Relaxed structures: amorphous SiO2/HfO2 with an oxide layer of 75% Be and 25% La

Each slab has the added oxide between SiO2 below and HfO2 above. Learned potentials melted, quenched and relaxed it. DFT then relaxed only its middle, for up to 12 steps.

A slab (Be6Hf24La2O105Si24), relaxed in r2SCAN:
161
Lattice="10.5 0 0 0 10.5 0 0 0 28" pbc="T T F"
O 8.038 7.598 5.237
O 1.297 8.131 5.322
O 9.515 9.741 5.259
O 1.614 5.299 5.439
O 1.598 0.231 5.487
O 8.597 4.931 5.622
O 2.584 2.646 5.736
O 6.602 9.758 5.716
Si 0.568 9.525 5.82
Si 8.099 9.102 5.867
O 4.185 0.449 6.197
O 0.085 3.268 6.234
Si 1.607 3.85 6.244
Si 8.619 6.443 6.201
Si 1.216 6.733 6.163
Si 2.69 1.112 6.319
O 10.165 6.702 6.602
Si 9.147 3.828 6.698
O 7.977 2.748 6.864
Si 5.559 10.349 6.855
O 0.426 9.484 7.446
O 2.138 6.81 7.498
O 8.351 9.051 7.478
O 6.371 1.012 7.602
O 7.773 6.522 7.573
O 2.039 4.202 7.763
O 2.243 1.185 7.889
O 9.152 0.88 8.064
Si 7.746 1.691 8.059
O 5.19 9.317 8.087
O 9.245 4.48 8.206
Si 9.56 9.828 8.234
Si 2.451 5.575 8.511
O 6.657 4.666 8.833
Si 8.066 5.465 8.754
O 4.051 5.562 8.756
Si 2.516 0.986 9.462
O 7.495 2.192 9.571
Si 5.319 5.111 9.625
Si 4.588 9.122 9.596
O 9.443 9.303 9.746
O 3.586 10.351 9.788
O 1.742 6.051 9.897
O 3.652 7.827 9.939
O 3.181 2.335 9.985
O 8.645 6.133 10.123
O 1.197 0.599 10.337
O 5.012 3.917 10.578
O 5.83 6.236 10.732
O 5.772 9.095 10.652
Si 2.374 7.303 10.791
O 1.412 8.583 11.023
Si 7.101 1.773 11.099
Si 4.252 2.645 11.16
Si 8.838 9.666 11.187
O 7.707 0.255 11.29
O 5.494 1.595 11.326
Si 8.771 6.623 11.635
Si 1.136 10.065 11.623
O 8.115 8.218 11.747
Be 6.361 8.458 11.806
O 7.812 2.772 12.121
O 10.067 10.047 12.123
O 2.593 6.64 12.242
Si 6.063 5.981 12.303
O 3.444 3.033 12.442
O 10.112 6.544 12.486
O 7.691 5.811 12.59
O 1.955 0.037 12.899
O 5.289 4.824 13.039
O 5.809 7.482 12.959
O 0.893 3.761 13.125
Be 2.278 3.003 13.337
Hf 1.335 5.62 13.443
La 9.058 2.955 13.947
Be 1.645 0.903 14.104
O 8.241 0.891 14.463
O 2.509 2.068 14.545
Si 4.559 4.753 14.494
O 2.986 5.091 14.481
Be 5.41 7.513 14.523
O 0.234 1.243 14.709
O 9.929 9.158 14.84
La 8.819 7.296 14.898
Si 9.519 0.203 15.096
O 0.185 5.877 15.136
O 4.84 3.357 15.25
O 5.375 6.035 15.203
O 5.615 8.72 15.308
Be 3.583 2.443 15.489
O 9.497 3.282 16.545
O 9.622 0.274 16.728
O 7.337 7.36 16.814
O 7.059 3.966 16.912
O 1.66 0.328 17.02
O 5.962 0.616 16.976
O 3.539 2.102 16.979
O 1.805 7.554 17.014
O 1.496 3.903 17.094
O 9.829 7.533 17.069
Hf 0.412 2.03 17.183
Hf 6.047 5.737 17.24
Hf 0.664 5.773 17.174
Hf 5.851 9.157 17.205
Hf 0.438 9.237 17.422
Hf 5.628 2.47 17.491
O 4.612 4.478 17.797
O 4.803 7.198 17.752
O 4.12 9.455 18.203
Hf 8.492 3.665 18.386
O 9.649 5.441 18.432
Hf 3.126 0.645 18.493
Hf 2.972 3.74 18.537
Hf 3.081 7.639 18.544
Hf 8.423 7.506 18.59
O 9.597 1.876 18.763
O 2.075 5.725 18.883
O 6.985 8.922 18.929
O 9.591 9.408 18.905
O 1.669 2.124 18.985
O 6.98 2.431 19
O 7.118 5.785 18.974
O 1.767 9.222 19.034
O 4.353 2.168 19.142
Be 9.188 0.416 19.336
O 2.99 0.442 20.643
O 8.24 0.441 20.647
O 2.987 3.942 20.645
O 8.239 3.941 20.649
O 2.99 7.441 20.642
O 8.242 7.44 20.647
O 0.461 0.441 20.835
O 5.712 0.442 20.84
O 0.46 3.942 20.84
O 5.71 3.939 20.839
O 0.461 7.442 20.839
O 5.714 7.44 20.838
Hf 1.576 2.193 21.126
Hf 6.827 2.192 21.132
Hf 1.575 5.693 21.126
Hf 6.827 5.689 21.13
Hf 1.577 9.191 21.124
Hf 6.828 9.191 21.129
Hf 4.24 0.44 22.229
Hf 9.493 0.44 22.23
Hf 4.239 3.939 22.23
Hf 9.49 3.941 22.233
Hf 4.24 7.44 22.226
Hf 9.491 7.441 22.232
O 2.944 2.193 22.601
O 8.196 2.193 22.606
O 2.943 5.696 22.6
O 8.194 5.692 22.605
O 2.945 9.194 22.599
O 8.196 9.194 22.604
O 0.138 2.189 22.653
O 5.387 2.19 22.656
O 0.137 5.691 22.654
O 5.385 5.689 22.652
O 0.138 9.191 22.652
O 5.387 9.189 22.652

A slab (Be6Hf24La2O105Si24), relaxed in r2SCAN:
161
Lattice="10.5 0 0 0 10.5 0 0 0 28" pbc="T T F"
O 6.117 7.909 5.222
O 3.55 8.438 5.16
O 8.722 7.001 5.393
O 0.806 8.001 5.354
O 2.307 5.9 5.601
O 5.354 0.035 5.819
Si 2.321 7.546 5.782
Si 4.986 8.916 5.847
O 6.654 5.325 5.862
Si 7.18 6.887 5.952
O 6.625 2.439 6.224
Si 10.06 7.42 6.259
Si 6.469 0.862 6.744
O 7.717 10.283 6.688
O 0.992 3.598 6.795
Si 6.401 3.985 6.805
Si 1.484 5.181 6.85
O 0.138 6.085 7.019
O 9.618 8.591 7.31
O 4.889 4.062 7.374
O 7.299 7.582 7.438
O 2.421 7.739 7.397
O 4.834 8.659 7.453
Si 8.091 9.01 7.675
O 7.447 4.266 8.004
Si 1.266 2.675 8.13
O 2.571 5.163 8.076
O 0.709 1.144 8.242
Si 3.432 8.661 8.247
O 2.777 10.134 8.24
O 2.889 2.609 8.321
O 6.251 1.048 8.369
Si 3.678 4.028 8.441
Si 1.501 0.028 9.14
O 8.105 9.726 9.126
O 0.743 3.511 9.434
Si 6.749 10.493 9.544
Si 7.623 4.278 9.62
O 0.806 9.115 9.555
O 3.592 8.258 9.836
O 8.77 3.197 9.92
O 4.005 4.496 9.927
O 5.867 9.2 9.944
O 7.983 5.736 10.242
O 6.363 3.741 10.458
O 1.825 0.738 10.577
Si 10.181 3.493 10.649
O 6.714 0.912 10.859
O 9.754 7.499 10.928
Si 4.713 8.688 10.949
Si 0.265 8.726 11.047
Si 4.899 3.88 11.084
O 4.403 2.331 11.344
O 10.052 4.881 11.489
Si 9.009 6.16 11.463
O 10.121 10.148 11.544
Si 5.378 1.107 11.725
O 10.454 2.281 11.666
Si 0.695 0.862 11.762
O 4.519 10.175 11.845
O 4.98 7.588 12.064
O 1.409 8.386 12.177
O 4.805 4.776 12.411
Be 5.229 6.255 12.857
O 8.287 6.484 12.87
O 1.35 0.692 13.24
O 5.945 1.538 13.178
O 1.806 3.562 13.404
O 0.88 6.288 13.569
O 8.667 0.815 13.706
Si 1.092 7.887 13.728
Si 7.356 1.688 14.049
Be 1.708 2.051 14.102
Si 1.067 4.767 14.178
O 7.709 3.227 14.271
O 5.75 6.115 14.319
O 10.275 8.698 14.264
La 3.894 10.078 14.313
La 4.265 3.829 14.682
Hf 7.5 7.002 14.673
O 2.289 8.433 14.743
O 3.193 1.661 14.798
Hf 10.127 0.109 14.88
O 10.218 4.343 14.932
O 6.918 8.816 14.861
Be 8.916 3.603 15.216
O 2.353 5.098 15.193
O 0.72 1.794 15.336
O 6.667 0.951 15.354
Be 7.207 9.973 15.887
O 8.661 6.639 16.3
O 8.742 10.443 16.438
O 5.542 3.111 16.641
O 8.516 3.078 16.698
O 0.777 10.164 16.685
O 3.393 10.228 16.713
O 0.765 6.875 16.778
Hf 2.022 1.422 16.902
O 2.842 3.34 16.986
O 3.342 6.877 16.952
Hf 1.981 5.292 17.146
Hf 1.923 8.488 17.096
Hf 6.955 1.722 17.207
O 6.352 10.011 17.272
O 6.436 6.995 17.498
Hf 9.593 6.803 18.027
Be 6.9 5.621 18.087
Be 6.784 8.516 18.07
O 0.347 1.7 18.162
O 0.253 4.873 18.168
Hf 9.721 10.247 18.273
Hf 4.389 3.303 18.374
Hf 9.595 3.27 18.38
Hf 4.624 6.831 18.479
O 0.294 8.549 18.486
Hf 4.589 10.261 18.459
O 5.589 4.961 18.561
O 5.578 1.6 18.677
O 8.241 5.162 18.736
O 8.282 8.604 18.667
O 3.064 1.452 18.758
O 8.314 1.516 18.802
O 3.033 8.656 18.803
O 3.091 5.098 18.855
O 5.543 8.582 19.064
O 4.187 3.321 20.479
O 9.436 3.319 20.478
O 4.188 6.81 20.478
O 9.436 6.816 20.477
O 4.19 10.311 20.473
O 9.443 10.313 20.477
O 1.657 3.314 20.669
O 6.908 3.316 20.672
O 1.658 6.813 20.669
O 6.909 6.814 20.674
O 1.663 10.314 20.676
O 6.913 10.312 20.666
Hf 2.774 1.565 20.959
Hf 8.026 1.566 20.954
Hf 2.777 5.065 20.96
Hf 8.026 5.065 20.96
Hf 2.777 8.563 20.956
Hf 8.029 8.563 20.96
Hf 0.188 3.314 22.063
Hf 5.439 3.314 22.065
Hf 0.191 6.813 22.063
Hf 5.44 6.812 22.066
Hf 0.19 10.313 22.065
Hf 5.442 10.311 22.058
O 4.143 1.566 22.429
O 9.39 1.568 22.431
O 4.144 5.071 22.439
O 9.395 5.071 22.436
O 4.146 8.564 22.428
O 9.397 8.566 22.435
O 1.333 1.565 22.487
O 6.584 1.561 22.479
O 1.337 5.061 22.486
O 6.588 5.061 22.49
O 1.339 8.561 22.486
O 6.589 8.566 22.486

A slab (Be6Hf24La2O105Si24), relaxed in r2SCAN:
161
Lattice="10.5 0 0 0 10.5 0 0 0 28" pbc="T T F"
O 10.174 3.996 5.273
O 0.719 6.55 5.341
O 10.313 9.225 5.434
O 7.575 3.194 5.575
O 9.475 1.37 5.664
O 2.319 4.42 5.651
O 6.128 1.006 5.751
O 4.923 3.544 5.926
Si 0.816 5 5.905
Si 9.132 2.937 5.981
Si 0.765 8.012 6.044
O 2.261 8.677 6.105
O 4.152 6.164 6.194
Si 10.264 0.127 6.318
Si 6.217 2.586 6.252
O 5.412 8.695 6.327
Si 3.755 4.588 6.424
O 3.888 0.28 6.504
O 1.303 0.606 6.534
Si 5.433 10.312 6.645
Si 2.505 10.096 6.907
Si 4.936 7.294 7.07
O 0.504 5.069 7.503
O 6.242 6.45 7.517
O 9.269 3.171 7.585
O 0.287 7.834 7.589
O 9.679 10.195 7.781
O 6.409 2.52 7.877
O 8.171 8.088 7.938
O 3.454 4.271 7.988
O 6.099 10.469 8.128
Si 9.619 8.668 8.339
Si 9.75 4.507 8.371
O 4.032 7.667 8.374
O 8.523 5.543 8.497
Si 7.463 6.754 8.51
O 2.544 9.824 8.499
Si 6.594 1.3 8.938
O 3.257 1.954 9.255
Si 3.524 3.572 9.404
Si 3.265 8.687 9.414
O 10.271 4.147 9.841
O 7.889 0.963 9.869
O 10.029 8.787 9.879
O 6.947 7.106 10.013
O 4.924 3.916 10.128
O 5.525 1.426 10.16
Si 4.016 0.933 10.32
O 2.414 4.335 10.253
O 4.059 9.794 10.335
O 2.33 7.78 10.375
Si 0.958 4.332 10.911
O 0.953 0.353 11.189
O 7.271 4.811 11.195
Si 10.411 9.602 11.21
Si 7.957 0.846 11.547
Si 5.716 4.303 11.465
Si 6.819 6.383 11.465
O 0.835 5.823 11.556
O 3.28 1.438 11.707
O 0.981 2.99 11.833
Si 1.623 7.236 11.758
O 5.259 5.864 11.891
O 9.047 10.111 11.887
Si 1.653 1.543 12.071
O 8.562 2.239 12.066
O 0.519 8.417 12.167
O 6.691 0.467 12.472
O 5.797 3.193 12.602
O 7.419 7.205 12.672
O 2.654 7.16 12.966
O 1.799 1.348 13.655
Hf 7.572 2.849 13.704
O 3.506 4.239 13.872
Be 6.588 7.669 13.91
Be 6.775 10.465 14.003
La 4.176 2.116 14.149
Hf 3.691 6.072 14.229
La 9.352 8.519 14.247
O 8.65 4.299 14.375
O 7.138 8.988 14.426
O 10.19 6.492 14.488
O 8.042 1.091 14.602
O 5.464 6.903 14.671
O 5.455 0.291 14.874
O 0.023 0.031 15.017
Be 1.265 0.935 14.987
O 6.169 3.112 15.227
Si 9.127 5.572 15.26
Be 9.303 0.959 15.378
O 7.856 6.529 15.718
O 2.872 6.126 16.052
O 1.84 1.17 16.387
O 9.901 4.976 16.57
Hf 6.066 7.043 16.71
Be 1.864 7.061 16.723
O 4.514 8.595 16.735
O 9.639 8.687 16.739
O 9.636 1.456 16.777
O 4.342 1.769 16.752
O 1.781 8.592 16.84
Hf 5.563 10.37 16.782
O 5.192 5.159 16.966
Hf 5.852 3.187 17.152
Hf 0.426 10.206 17.175
O 6.917 8.918 17.352
O 6.821 1.328 17.554
O 1.997 3.707 18.016
Hf 2.869 1.756 18.135
Hf 3.487 5.218 18.113
Hf 0.312 4.993 18.229
O 1.791 6.425 18.181
Hf 8.554 1.87 18.349
O 7.425 3.746 18.317
Hf 8.537 8.262 18.306
Hf 3.207 8.766 18.298
O 7.233 6.547 18.38
O 4.4 10.421 18.649
O 1.852 10.475 18.624
O 4.417 3.373 18.758
O 4.341 6.976 18.777
O 9.465 10.34 18.774
O 9.898 3.324 18.893
O 9.784 6.719 18.861
Be 7.62 5.167 18.974
O 3.188 1.629 20.425
O 8.439 1.631 20.43
O 3.179 5.115 20.428
O 8.429 5.115 20.43
O 3.186 8.619 20.427
O 8.438 8.619 20.428
O 0.462 1.621 20.62
O 5.713 1.625 20.622
O 0.456 5.118 20.624
O 5.705 5.123 20.629
O 0.463 8.616 20.616
O 5.709 8.62 20.623
Hf 4.592 3.372 20.915
Hf 9.839 3.368 20.915
Hf 4.592 6.871 20.915
Hf 9.844 6.867 20.912
Hf 4.598 10.374 20.911
Hf 9.849 10.368 20.91
Hf 1.93 1.62 22.008
Hf 7.181 1.624 22.012
Hf 1.925 5.116 22.011
Hf 7.176 5.121 22.015
Hf 1.929 8.616 22.007
Hf 7.179 8.621 22.009
O 0.775 3.368 22.441
O 3.216 3.37 22.386
O 6.025 3.372 22.444
O 8.466 3.372 22.391
O 0.777 6.869 22.44
O 3.217 6.869 22.383
O 6.027 6.875 22.445
O 8.469 6.869 22.381
O 0.781 10.366 22.435
O 3.22 10.372 22.376
O 6.032 10.372 22.438
O 8.472 10.373 22.376

A slab (Be6Hf24La2O105Si24), relaxed in r2SCAN:
161
Lattice="10.5 0 0 0 10.5 0 0 0 28" pbc="T T F"
O 3.506 0.895 5.06
O 6.03 0.002 5.187
O 0.724 1.404 5.211
O 8.492 1.073 5.288
O 3.828 8.836 5.499
Si 4.524 10.298 5.723
Si 2.151 1.126 5.943
Si 7.138 0.727 6.133
Si 9.848 1.529 6.068
O 7.426 4.479 6.117
O 1.508 7.546 6.061
O 4.62 3.964 6.173
O 1.972 4.996 6.269
O 9.909 5.659 6.351
O 9.697 3.078 6.474
Si 2.565 8.672 6.544
O 6.497 2.115 6.704
Si 0.924 6.165 6.735
O 1.912 10.171 6.665
O 2.488 2.455 6.839
Si 6.124 3.7 6.775
Si 3.104 3.962 6.84
Si 8.919 4.444 6.822
O 7.571 10.186 7.317
O 4.598 0.019 7.361
O 9.974 0.565 7.381
O 3.237 8.404 8.018
Si 8.942 10.105 8.199
O 6.092 4.233 8.319
O 3.309 4.565 8.305
O 0.801 6.593 8.304
O 8.658 4.427 8.441
O 9.435 8.549 8.434
Si 4.135 9.627 8.646
Si 0.064 7.684 9.258
Si 7.295 4.479 9.362
O 3.065 10.473 9.511
O 5.235 9.015 9.616
O 8.73 0.169 9.712
Si 3.035 4.411 9.916
O 1.047 8.764 9.985
O 2.501 2.9 10.229
O 6.79 5.742 10.286
O 7.581 3.295 10.448
O 1.875 5.422 10.433
O 9.988 6.696 10.39
Si 2.178 9.71 10.63
O 10.128 4.018 10.671
O 4.383 4.785 10.776
Be 4.646 8.443 10.843
Si 0.357 5.451 11.034
Si 8.649 0.279 11.299
O 1.561 0.492 11.393
Si 8.894 3.29 11.402
Si 5.571 5.731 11.395
Si 2.382 1.932 11.533
O 3.232 8.849 11.57
O 4.898 7.202 11.714
O 9.229 1.732 11.753
O 3.918 1.686 11.985
O 7.223 10.373 12.005
O 9.48 9.785 12.368
O 0.328 5.629 12.592
O 1.485 2.523 12.723
Be 3.731 7.837 12.737
O 8.616 4.004 12.839
O 6.101 5.305 12.866
O 6.145 2.689 13.181
Si 8.014 9.548 13.226
Be 6.947 3.995 13.346
Si 4.651 2.197 13.353
O 7.523 8.037 13.351
Be 9.97 4.744 13.484
O 3.654 3.405 13.982
Be 2.026 3.079 14.104
La 0.013 1.094 14.197
O 3.573 7.558 14.2
O 4.538 0.901 14.356
O 0.648 3.888 14.497
O 8.237 10.432 14.564
O 9.556 5.629 14.81
Hf 7.78 6.698 14.793
O 7.104 4.396 14.933
La 4.362 5.443 14.979
O 1.887 1.876 15.208
O 1.809 9.697 15.153
O 1.787 6.061 15.369
Si 0.469 5.145 15.506
Hf 3.201 0.54 15.686
O 8.812 7.96 15.739
O 8.872 2.36 15.769
O 6.127 6.887 15.911
Si 7.535 3.228 15.963
Hf 2.323 7.939 16.012
O 6.455 1.955 16.233
Hf 8.01 0.447 16.63
O 0.176 4.815 17.043
O 3.854 9.381 16.972
O 9.905 10.254 16.971
O 4.192 4.234 17.128
O 6.948 9.403 17.146
O 3.64 6.861 17.279
O 0.867 7.787 17.323
O 7.164 3.933 17.407
O 3.732 1.481 17.463
Hf 5.48 8.076 17.496
Hf 9.49 8.175 17.565
Hf 5.349 2.705 17.807
O 8.438 6.637 18.198
O 0.573 2.117 18.398
O 8.287 1.077 18.593
Hf 0.312 3.969 18.747
Hf 3.882 5.41 18.718
O 5.667 6.519 18.791
Hf 3.868 0.012 18.888
Hf 0.021 0.307 18.869
Hf 7.327 5.292 18.92
O 5.642 1.27 19.184
O 1.932 9.982 19.212
O 2.176 4.399 19.33
O 5.214 9.127 19.308
O 5.432 4.07 19.374
O 8.946 4.108 19.44
O 9.3 9.202 19.36
Be 7.117 0.853 19.556
O 0.256 0.155 21.009
O 3.751 0.153 21.013
O 7.255 0.154 21.014
O 0.257 5.404 21.005
O 3.743 5.405 21.005
O 7.247 5.404 21.001
O 0.257 2.878 21.207
O 3.754 2.877 21.205
O 7.258 2.879 21.202
O 0.25 8.13 21.2
O 3.75 8.129 21.206
O 7.252 8.128 21.197
Hf 2.005 3.995 21.493
Hf 5.504 3.994 21.487
Hf 9.008 3.993 21.489
Hf 2 9.246 21.493
Hf 5.502 9.246 21.497
Hf 9.002 9.246 21.493
Hf 0.257 1.407 22.597
Hf 3.756 1.409 22.596
Hf 7.257 1.411 22.596
Hf 0.25 6.66 22.59
Hf 3.748 6.656 22.59
Hf 7.249 6.658 22.585
O 2.003 0.115 22.968
O 5.505 0.116 22.97
O 9.01 0.115 22.966
O 2.007 2.558 23.023
O 5.508 2.558 23.016
O 9.006 2.558 23.023
O 2.001 5.366 22.967
O 5.497 5.365 22.956
O 9.001 5.368 22.957
O 1.997 7.808 23.02
O 5.502 7.805 23.018
O 8.998 7.808 23.017

A slab (Be6Hf24La2O105Si24), relaxed in r2SCAN:
161
Lattice="10.5 0 0 0 10.5 0 0 0 28" pbc="T T F"
O 4.682 3.587 5.243
O 3.889 1.062 5.327
O 5.248 6.187 5.321
O 7.399 4.626 5.355
O 4.439 8.883 5.417
O 2.062 2.992 5.68
Si 5.783 4.693 5.739
O 0.279 1.008 5.76
O 9.86 3.636 5.931
Si 3.622 2.554 5.966
O 8.658 9.953 6.016
O 9.553 6.292 6.089
Si 5.192 7.603 6.115
Si 4.602 10.347 6.125
O 6.201 0.14 6.292
Si 0.587 2.57 6.252
Si 8.778 4.847 6.256
O 6.732 8.081 6.392
O 0.325 8.695 6.527
Si 10.162 10.208 6.557
Si 7.301 9.563 6.795
Si 10.303 7.266 7.181
O 5.727 4.439 7.331
O 4.367 7.405 7.486
O 3.867 2.398 7.586
O 4.069 10.345 7.67
O 8.222 4.952 7.802
O 1.017 6.368 7.797
O 0.714 2.523 7.868
O 10.142 0.188 8.111
O 9.318 7.638 8.425
O 7.586 9.566 8.398
Si 6.739 4.906 8.489
Si 4.22 1.172 8.612
Si 10.347 1.604 8.879
O 8.881 2.247 9.044
Si 4.479 6.776 8.959
O 5.917 6.093 9.138
O 3.178 5.885 9.269
Si 1.597 6.27 9.319
Si 8.38 8.546 9.353
O 5.576 1.257 9.477
O 3.056 1.19 9.729
O 6.967 3.895 9.736
O 0.718 5.07 9.934
O 4.672 8.026 10.013
O 1.484 7.644 10.211
O 0.529 1.416 10.302
Si 8.133 2.926 10.306
O 7.35 7.736 10.352
O 9.397 8.985 10.542
Si 1.998 1.132 10.947
Si 6.039 0.981 11.03
Si 5.927 8.291 11.03
O 7.455 1.762 11.193
O 9.252 3.717 11.166
O 6.291 9.876 11.193
Si 10.339 4.89 11.281
O 1.988 10.063 11.414
O 9.465 6.264 11.455
Si 1.774 8.491 11.596
Si 9.315 7.821 11.701
O 2.213 2.197 12.116
O 5.095 1.349 12.248
O 0.916 4.695 12.458
O 5.646 7.675 12.466
O 0.314 8.283 12.462
O 2.802 7.777 12.559
Be 1.841 3.474 12.834
O 8.522 8.348 13.008
Be 4.252 7.765 13.295
Be 9.79 9.204 13.29
Be 4.657 2.04 13.494
O 9.666 0.027 13.863
O 7.475 4.853 13.88
O 4.901 3.489 14.024
O 4.042 6.365 14.116
O 2.275 3.794 14.322
O 4.476 8.986 14.35
La 6.778 9.702 14.347
Hf 5.639 5.305 14.534
La 1.79 6.236 14.47
O 1.609 9.892 14.697
O 3.939 1.33 14.757
Si 0.285 0.296 14.967
O 10.457 4.613 15.09
O 0.49 1.916 15.224
Be 0.992 3.449 15.194
O 7.062 1.146 15.276
Hf 8.608 5.123 15.42
O 6.903 6.729 15.534
Hf 3.441 10.04 15.625
Hf 3.77 3.096 15.727
O 4.899 4.773 16.343
O 10.21 10.404 16.438
O 8.008 8.966 16.539
O 7.907 3.827 16.646
O 5.319 10.288 16.715
O 1.943 3.366 16.759
O 1.287 6.248 16.879
Si 7.501 7.442 16.868
O 8.924 6.584 16.978
O 2.158 0.559 17.096
Hf 6.648 1.373 17.161
Hf 0.485 1.717 17.338
O 4.871 2.462 17.315
O 3.339 8.628 17.266
O 8.796 1.504 17.716
Be 10.434 6.853 17.759
O 6.366 7.62 18.001
Hf 9.043 9.878 18.116
O 0.052 8.401 18.189
Hf 1.618 4.803 18.252
Hf 5.404 4.228 18.394
Hf 5.175 9.215 18.394
Hf 1.873 9.499 18.401
O 0.076 3.31 18.456
Hf 8.513 3.599 18.583
O 6.986 10.378 18.708
O 6.785 2.676 18.844
O 3.571 5.143 18.842
O 0.262 0.354 18.914
O 7.09 5.193 18.865
O 0.009 5.779 18.96
O 3.62 10.393 19.051
O 1.805 4.22 20.542
O 5.304 4.22 20.541
O 8.799 4.222 20.544
O 1.814 9.47 20.538
O 5.316 9.47 20.543
O 8.81 9.472 20.539
O 1.807 1.5 20.732
O 5.308 1.498 20.739
O 8.807 1.502 20.735
O 1.808 6.749 20.736
O 5.311 6.749 20.738
O 8.809 6.75 20.737
Hf 0.057 0.387 21.018
Hf 3.557 0.386 21.022
Hf 7.058 0.385 21.025
Hf 0.057 5.636 21.025
Hf 3.558 5.636 21.023
Hf 7.058 5.635 21.026
Hf 1.805 2.971 22.125
Hf 5.304 2.973 22.127
Hf 8.805 2.972 22.129
Hf 1.811 8.224 22.124
Hf 5.313 8.223 22.128
Hf 8.811 8.223 22.125
O 0.057 1.824 22.549
O 3.552 1.828 22.548
O 0.05 4.267 22.498
O 3.553 4.271 22.499
O 7.048 4.268 22.502
O 3.56 7.079 22.548
O 0.06 9.519 22.491
O 3.562 9.521 22.499
O 7.064 9.519 22.501
O 7.056 1.825 22.553
O 0.062 7.077 22.552
O 7.062 7.075 22.553

A slab (Be6Hf24La2O105Si24), relaxed in r2SCAN:
161
Lattice="10.5 0 0 0 10.5 0 0 0 28" pbc="T T F"
O 6.337 0.711 5.239
O 6.951 3.549 5.17
O 4.456 2.57 5.54
O 8.089 6.135 5.495
O 9.718 8.455 5.552
Si 6.037 2.273 5.681
O 7.079 8.586 5.722
O 1.895 8.942 5.704
O 0.237 0.528 5.847
Si 7.242 4.876 6.142
Si 8.378 7.651 6.087
Si 0.393 9.435 6.146
O 2.039 2.406 6.177
O 3.613 6.975 6.231
O 4.548 9.423 6.211
Si 6.135 9.835 6.161
O 5.799 5.492 6.536
Si 3.227 8.515 6.559
O 9.952 2.892 6.668
Si 0.662 1.818 6.753
Si 3.451 2.865 6.796
O 3.433 4.455 7.078
Si 4.321 5.8 7.102
O 6.229 2.314 7.279
O 8.01 4.345 7.487
O 8.595 7.397 7.675
O 6.647 10.227 7.658
O 0.296 9.447 7.759
Si 8.977 3.139 7.95
O 2.76 8.645 8.133
O 3.767 2.085 8.213
Si 6.831 1.205 8.279
O 0.946 1.65 8.364
O 8.358 1.677 8.382
O 4.397 6.359 8.598
Si 1.286 8.733 8.82
O 0.512 7.299 8.997
Si 9.328 7.218 9.147
O 9.755 3.57 9.276
O 5.837 1.132 9.578
Si 4.402 1.873 9.688
Si 1.609 2.099 9.749
O 1.994 3.695 9.667
O 8.891 5.913 9.902
Si 4.221 6.628 10.159
O 8.854 8.397 10.215
O 1.169 9.598 10.153
O 2.997 1.321 10.3
Be 9.642 4.682 10.259
O 2.632 6.284 10.412
O 4.833 3.155 10.585
O 4.715 8.075 10.649
Si 1.898 4.88 10.752
O 0.635 1.623 10.953
O 5.076 5.639 11.141
Si 0.584 0.048 11.328
O 0.419 4.916 11.35
Si 8.503 9.053 11.631
Si 4.589 4.228 11.725
O 6.891 9.234 11.734
O 9.523 10.318 11.722
O 2.904 4.341 11.964
Si 5.323 8.85 11.954
O 4.436 10.214 12.005
O 1.647 10.158 12.492
O 8.912 3.901 12.673
Be 10.42 4.493 12.804
Si 3.147 0.116 12.893
O 3.066 1.663 13.213
O 8.878 8.424 13.167
O 4.901 3.991 13.274
O 5.044 8.05 13.361
O 9.918 5.824 13.835
Hf 2.835 3.48 13.913
O 0.806 3.555 13.951
Si 8.647 4.747 13.985
Be 8.858 6.979 14.121
O 7.533 5.911 14.191
O 3.369 9.902 14.361
Be 4.127 8.591 14.51
Si 9.14 9.365 14.613
O 0.057 10.059 14.81
La 5.257 5.859 14.948
O 7.985 10.435 14.988
O 3.001 4.972 15.183
Be 10.488 3.36 15.266
O 8.966 3.8 15.333
O 8.889 7.953 15.459
O 3.546 2.562 15.716
O 3.863 7.752 15.745
La 1.844 0.401 15.869
Be 5.152 2.639 15.951
O 6.126 3.823 15.962
O 0.761 2.778 16.572
O 5.829 1.503 16.786
Hf 7.578 0.399 16.877
Hf 2.556 4.033 17.037
O 6.567 6.147 17.014
O 6.509 9.096 17.022
O 1.303 5.767 17.079
O 8.986 5.779 17.124
O 1.537 8.971 17.072
Hf 7.819 4.103 17.159
Hf 2.681 7.271 17.294
O 8.64 2.074 17.446
Hf 8.058 7.624 17.369
O 3.889 5.519 17.474
O 9.048 9.653 17.596
O 3.716 3.121 18.341
O 4.044 0.23 18.54
Hf 10.411 2.436 18.533
Hf 10.451 5.72 18.59
Hf 5.435 5.87 18.627
Hf 0.224 9.138 18.6
Hf 5.119 1.889 18.672
O 4.154 7.65 18.658
Hf 5.351 9.246 18.656
O 0.829 0.592 18.833
O 9.24 4.054 18.847
O 9.447 7.51 18.838
O 6.462 4.016 18.882
O 1.303 3.946 18.965
O 6.703 0.413 19.069
O 1.446 7.419 19.105
O 6.718 7.508 19.129
O 0.23 2.225 20.719
O 5.479 2.225 20.725
O 0.23 5.725 20.72
O 5.479 5.724 20.726
O 0.231 9.224 20.721
O 5.48 9.224 20.725
O 2.757 2.22 20.921
O 8.005 2.22 20.921
O 2.757 5.72 20.919
O 8.006 5.721 20.92
O 2.759 9.22 20.917
O 8.008 9.219 20.921
Hf 1.645 0.47 21.204
Hf 6.894 0.469 21.21
Hf 1.645 3.97 21.204
Hf 6.893 3.97 21.209
Hf 1.645 7.47 21.203
Hf 6.894 7.47 21.209
Hf 4.23 2.219 22.31
Hf 9.482 2.219 22.305
Hf 4.229 5.719 22.309
Hf 9.481 5.72 22.306
Hf 4.23 9.218 22.308
Hf 9.482 9.218 22.307
O 0.277 0.473 22.677
O 3.085 0.469 22.732
O 5.526 0.472 22.682
O 8.337 0.469 22.733
O 0.277 3.971 22.676
O 3.085 3.971 22.731
O 5.526 3.972 22.683
O 8.337 3.97 22.731
O 0.278 7.473 22.678
O 3.084 7.469 22.731
O 5.525 7.473 22.683
O 8.336 7.469 22.734
